Relaxed structures from a DFT study of these cases:
- Cu on C's site in Ti3SiC2 (P63/mmc)
- Cu on Ti's site in Ti3SiC2 (P63/mmc)
- interstitial Cu in Ti3SiC2 (P63/mmc)
- Cu on Si's site in Ti3SiC2 (P63/mmc)
- Cu migration by the interstitial mechanism in Ti3SiC2 (P63/mmc)
- Cu migration by the vacancy mechanism in Ti3SiC2 (P63/mmc)

They can include metastable forms and reference structures, such as a clean host or a free molecule. Learned potentials proposed many of the starting structures, and made any amorphous part.

The perfect supercell (64 C, 32 Si and 96 Ti atoms), relaxed in r2SCAN:
192
Lattice="6.1341 -10.6246 0 -12.2682 0 0 0 0 -17.6807" pbc="T T T"
C -4.603 -9.737 -16.4
C -1.536 -9.737 -16.4
C 1.531 -9.737 -16.4
C 4.598 -9.737 -16.4
C -6.136 -7.081 -16.4
C -3.069 -7.081 -16.4
C -0.002 -7.081 -16.4
C 3.065 -7.081 -16.4
C -7.67 -4.425 -16.4
C -4.603 -4.425 -16.4
C -1.536 -4.425 -16.4
C 1.531 -4.425 -16.4
C -9.203 -1.769 -16.4
C -6.136 -1.769 -16.4
C -3.069 -1.769 -16.4
C -0.002 -1.769 -16.4
Ti -6.136 -8.852 -15.293
Ti -3.068 -8.852 -15.293
Ti -0.001 -8.852 -15.293
Ti 3.066 -8.852 -15.293
Ti -7.669 -6.196 -15.293
Ti -4.602 -6.196 -15.293
Ti -1.535 -6.196 -15.293
Ti 1.532 -6.196 -15.293
Ti -9.203 -3.54 -15.293
Ti -6.136 -3.54 -15.293
Ti -3.069 -3.54 -15.293
Ti -0.001 -3.54 -15.293
Ti -10.736 -0.884 -15.293
Ti -7.669 -0.884 -15.293
Ti -4.602 -0.884 -15.293
Ti -1.535 -0.884 -15.293
Si -3.068 -10.623 -13.262
Si -0.001 -10.623 -13.262
Si 3.066 -10.623 -13.262
Si 6.133 -10.623 -13.262
Si -4.601 -7.967 -13.262
Si -1.534 -7.967 -13.262
Si 1.533 -7.967 -13.262
Si 4.6 -7.967 -13.262
Si -6.135 -5.311 -13.262
Si -3.068 -5.311 -13.262
Si -0.001 -5.311 -13.262
Si 3.066 -5.311 -13.262
Si -7.669 -2.655 -13.262
Si -4.601 -2.655 -13.262
Si -1.534 -2.654 -13.262
Si 1.532 -2.655 -13.262
Ti -6.135 -8.852 -11.23
Ti -3.068 -8.852 -11.23
Ti -0.001 -8.852 -11.23
Ti 3.066 -8.852 -11.23
Ti -7.669 -6.196 -11.23
Ti -4.602 -6.196 -11.23
Ti -1.535 -6.196 -11.23
Ti 1.532 -6.196 -11.23
Ti -9.202 -3.54 -11.23
Ti -6.135 -3.54 -11.23
Ti -3.068 -3.54 -11.23
Ti -0.001 -3.54 -11.23
Ti -10.736 -0.883 -11.23
Ti -7.669 -0.883 -11.23
Ti -4.602 -0.883 -11.23
Ti -1.535 -0.884 -11.23
C -4.603 -9.737 -10.124
C -1.536 -9.737 -10.124
C 1.531 -9.737 -10.124
C 4.598 -9.737 -10.123
C -6.136 -7.081 -10.123
C -3.069 -7.081 -10.123
C -0.002 -7.081 -10.124
C 3.065 -7.081 -10.124
C -7.67 -4.425 -10.124
C -4.603 -4.425 -10.123
C -1.536 -4.425 -10.124
C 1.531 -4.425 -10.124
C -9.203 -1.768 -10.124
C -6.136 -1.768 -10.124
C -3.069 -1.768 -10.124
C -0.002 -1.768 -10.124
Ti -3.069 -10.622 -8.841
Ti -0.002 -10.622 -8.841
Ti 3.065 -10.622 -8.841
Ti 6.132 -10.622 -8.841
Ti -4.603 -7.966 -8.841
Ti -1.536 -7.966 -8.841
Ti 1.531 -7.966 -8.841
Ti 4.598 -7.966 -8.841
Ti -6.136 -5.31 -8.841
Ti -3.069 -5.31 -8.841
Ti -0.002 -5.31 -8.841
Ti 3.065 -5.31 -8.841
Ti -7.67 -2.654 -8.841
Ti -4.603 -2.654 -8.841
Ti -1.536 -2.654 -8.841
Ti 1.531 -2.654 -8.841
C -6.136 -8.851 -7.559
C -3.069 -8.851 -7.559
C -0.002 -8.851 -7.559
C 3.065 -8.851 -7.559
C -7.67 -6.195 -7.559
C -4.603 -6.195 -7.559
C -1.536 -6.195 -7.559
C 1.531 -6.195 -7.559
C -9.203 -3.539 -7.559
C -6.136 -3.539 -7.559
C -3.069 -3.539 -7.559
C -0.002 -3.539 -7.559
C -10.737 -0.883 -7.559
C -7.67 -0.883 -7.559
C -4.603 -0.883 -7.559
C -1.536 -0.883 -7.559
Ti -4.604 -9.736 -6.452
Ti -1.537 -9.736 -6.452
Ti 1.53 -9.736 -6.452
Ti 4.598 -9.736 -6.452
Ti -6.137 -7.08 -6.452
Ti -3.07 -7.08 -6.452
Ti -0.003 -7.08 -6.452
Ti 3.064 -7.08 -6.453
Ti -7.671 -4.424 -6.452
Ti -4.604 -4.424 -6.452
Ti -1.536 -4.424 -6.453
Ti 1.531 -4.424 -6.452
Ti -9.204 -1.768 -6.453
Ti -6.137 -1.768 -6.452
Ti -3.07 -1.768 -6.452
Ti -0.003 -1.768 -6.452
Si -3.071 -10.622 -4.421
Si -0.003 -10.621 -4.421
Si 3.063 -10.622 -4.421
Si 6.131 -10.622 -4.421
Si -4.604 -7.966 -4.421
Si -1.537 -7.966 -4.421
Si 1.53 -7.965 -4.421
Si 4.597 -7.965 -4.421
Si -6.137 -5.309 -4.421
Si -3.07 -5.309 -4.421
Si -0.004 -5.309 -4.421
Si 3.063 -5.309 -4.421
Si -7.671 -2.653 -4.421
Si -4.604 -2.653 -4.421
Si -1.537 -2.653 -4.421
Si 1.53 -2.653 -4.421
Ti -4.604 -9.737 -2.39
Ti -1.537 -9.737 -2.39
Ti 1.53 -9.737 -2.39
Ti 4.598 -9.737 -2.39
Ti -6.137 -7.081 -2.39
Ti -3.07 -7.081 -2.39
Ti -0.003 -7.081 -2.39
Ti 3.064 -7.081 -2.39
Ti -7.671 -4.424 -2.39
Ti -4.604 -4.425 -2.39
Ti -1.537 -4.424 -2.39
Ti 1.53 -4.425 -2.39
Ti -9.204 -1.768 -2.39
Ti -6.137 -1.768 -2.39
Ti -3.07 -1.768 -2.39
Ti -0.003 -1.768 -2.39
C -6.136 -8.852 -1.283
C -3.069 -8.852 -1.283
C -0.002 -8.852 -1.283
C 3.065 -8.852 -1.283
C -7.67 -6.196 -1.283
C -4.603 -6.196 -1.283
C -1.536 -6.196 -1.283
C 1.531 -6.196 -1.283
C -9.203 -3.54 -1.283
C -6.136 -3.54 -1.283
C -3.069 -3.54 -1.283
C -0.002 -3.54 -1.283
C -10.737 -0.883 -1.283
C -7.67 -0.883 -1.283
C -4.603 -0.883 -1.283
C -1.536 -0.883 -1.283
Ti -3.069 -10.623 -0.001
Ti -0.002 -10.623 -0.001
Ti 3.065 -10.623 -0.001
Ti 6.132 -10.623 -0.001
Ti -4.603 -7.966 -0.001
Ti -1.536 -7.966 -0.001
Ti 1.531 -7.966 -0.001
Ti 4.598 -7.966 -0.001
Ti -6.136 -5.31 -0.001
Ti -3.069 -5.31 -0.001
Ti -0.002 -5.31 -0.001
Ti 3.065 -5.31 -0.001
Ti -7.67 -2.654 -0.001
Ti -4.603 -2.654 -0.001
Ti -1.536 -2.654 -0.001
Ti 1.531 -2.654 -0.001
